Relaxed surfaces of RbAgCdTe2 (I-4m2)

Miller indices refer to the conventional cell with roughly a = 4.5 Å, c = 15.1 Å. A slab's termination, or an adsorbate's site, needn't be the most stable one. Unless it was free, the lattice is the bulk crystal's, which may come from another functional.

A (001) slab (4 Ag, 4 Cd, 4 Rb and 8 Te atoms), relaxed in r2SCAN+rVV10:
20
Lattice="6.3951 0 0 0 6.3951 0 0 0 31.3499" pbc="T T F"
Rb 0 0 8.536
Te 3.198 0 10.013
Te 0 3.198 10.013
Ag 1.648 1.648 11.808
Cd 4.749 1.646 11.806
Cd 1.646 4.749 11.806
Ag 4.747 4.747 11.808
Te 0 0 13.534
Te 3.198 3.198 13.684
Rb 3.198 0 15.675
Rb 0 3.198 15.675
Te 0 0 17.665
Te 3.198 3.198 17.815
Ag 4.846 1.549 19.542
Cd 1.551 1.551 19.544
Ag 1.549 4.846 19.542
Cd 4.844 4.844 19.544
Te 3.198 0 21.337
Te 0 3.198 21.337
Rb 3.198 3.198 22.814

A (001) slab (2 Ag, 2 Cd, 2 Rb and 4 Te atoms), relaxed in r2SCAN+rVV10 with the first 4 atoms held:
10
Lattice="4.522 0 0 0 4.522 0 0 0 29.2916" pbc="T T F"
Cd 2.261 0 11.812
Ag 0 2.261 11.812
Te 0 0 13.617
Rb 2.261 2.261 15.675
Rb 0 0 8.343
Te 2.261 2.261 9.919
Te 0 0 17.492
Ag 2.261 0 19.377
Cd 0 2.261 19.398
Te 2.261 2.261 21.086

A (103) slab (5 Ag, 5 Cd, 5 Rb and 10 Te atoms), relaxed in r2SCAN+rVV10 with the first 11 atoms held:
25
Lattice="4.522 0 0 -2.261 10.2803 0 0 0 31.191" pbc="T T F"
Rb 2.261 4.313 12.198
Te 0 1.274 12.538
Cd 2.261 8.707 13.047
Ag 0 7.215 14.746
Te 0 4.368 15.255
Rb 2.261 1.329 15.596
Te 2.261 8.571 15.936
Cd 2.261 5.723 16.445
Ag 0 4.232 18.144
Te 0 1.384 18.653
Rb 0 8.626 18.994
Te 2.261 0.028 8.377
Ag 2.261 2.869 8.591
Rb 2.261 7.308 8.871
Te 0 4.314 9.142
Cd 0 1.38 9.592
Ag 0 10.24 11.228
Te 0 7.363 11.905
Te 2.261 5.611 19.373
Cd 2.261 2.801 19.827
Ag 0 1.623 21.445
Rb 0 5.59 22.264
Te 2.261 8.646 22.367
Cd 0 10.188 22.749
Te 2.261 2.681 22.84

A (105) slab (12 Ag, 12 Cd, 12 Rb and 24 Te atoms), relaxed in r2SCAN+rVV10 with the first 30 atoms held:
60
Lattice="9.0441 0 0 -2.261 13.6924 0 0 0 31.2075" pbc="T T F"
Cd 0 0.312 12.415
Cd 4.522 0.312 12.415
Te 0 3.197 12.629
Te 4.522 3.197 12.629
Rb 2.261 6.225 13.052
Rb 6.783 6.225 13.052
Te 0 9.253 13.476
Te 4.522 9.253 13.476
Ag 0 12.138 13.69
Ag 4.522 12.138 13.69
Cd 2.261 10.271 14.966
Cd 6.783 10.271 14.966
Te 2.261 13.156 15.18
Te 6.783 13.156 15.18
Rb 2.261 2.491 15.604
Rb 6.783 2.491 15.604
Te 0 5.519 16.028
Te 4.522 5.519 16.028
Ag 0 8.404 16.242
Ag 4.522 8.404 16.242
Cd 2.261 6.537 17.517
Cd 6.783 6.537 17.517
Te 2.261 9.422 17.731
Te 6.783 9.422 17.731
Rb 0 12.45 18.155
Rb 4.522 12.45 18.155
Te 0 1.786 18.579
Te 4.522 1.786 18.579
Ag 0 4.671 18.793
Ag 4.522 4.671 18.793
Rb 0 0.527 8.301
Te 2.282 3.213 8.317
Te 6.764 3.217 8.317
Ag 2.256 5.864 9.237
Ag 6.79 5.869 9.242
Cd 4.523 4.133 9.849
Cd 0.001 4.171 9.815
Te 0.003 7.136 10.137
Te 4.521 7.111 10.128
Rb 6.779 9.923 10.65
Rb 2.266 9.967 10.562
Te 0 12.993 10.926
Te 4.522 12.995 10.925
Ag 2.267 2.281 11.012
Ag 6.777 2.284 11.011
Cd 2.277 2.824 20.116
Cd 6.767 2.824 20.116
Te 2.269 5.694 20.334
Te 6.775 5.695 20.334
Rb 0.004 8.648 20.4
Rb 4.518 8.61 20.477
Ag 0 1.181 21.34
Ag 4.522 1.183 21.31
Te 2.26 11.529 21.419
Te 6.784 11.503 21.387
Cd -0.017 12.921 22.153
Cd 4.538 12.919 22.151
Te 2.292 1.886 22.923
Te 6.753 1.883 22.922
Rb -0.001 4.614 22.945

A (116) slab (6 Ag, 6 Cd, 6 Rb and 12 Te atoms), relaxed in r2SCAN+rVV10:
30
Lattice="6.3951 0 0 0 12.3164 0 0 0 26.7326" pbc="T T F"
Te 0.094 6.384 7.809
Rb 6.379 2.607 8.424
Te 6.218 11.031 8.487
Cd 4.963 8.599 8.696
Ag 1.451 8.844 8.869
Te 3.198 3.607 9.868
Ag 4.914 5.901 10.165
Cd 1.573 5.963 10.229
Rb 3.137 12.084 10.383
Te 3.212 8.278 10.878
Te 6.383 1.179 11.944
Ag 1.668 3.52 12.331
Rb 6.373 9.808 12.333
Cd 4.738 3.504 12.352
Te 6.374 5.858 12.68
Te 3.176 11.033 14.052
Cd 1.54 1.07 14.38
Ag 4.866 1.053 14.401
Rb 3.175 7.082 14.399
Te 3.185 3.395 14.788
Te 0.015 8.612 15.854
Rb 6.335 4.806 16.349
Cd 4.77 10.927 16.503
Ag 1.717 10.989 16.568
Te 0 0.967 16.865
Ag 4.648 8.046 17.864
Cd 1.765 8.291 18.037
Te 3.02 5.859 18.246
Rb 3.181 1.966 18.309
Te 3.292 10.506 18.924
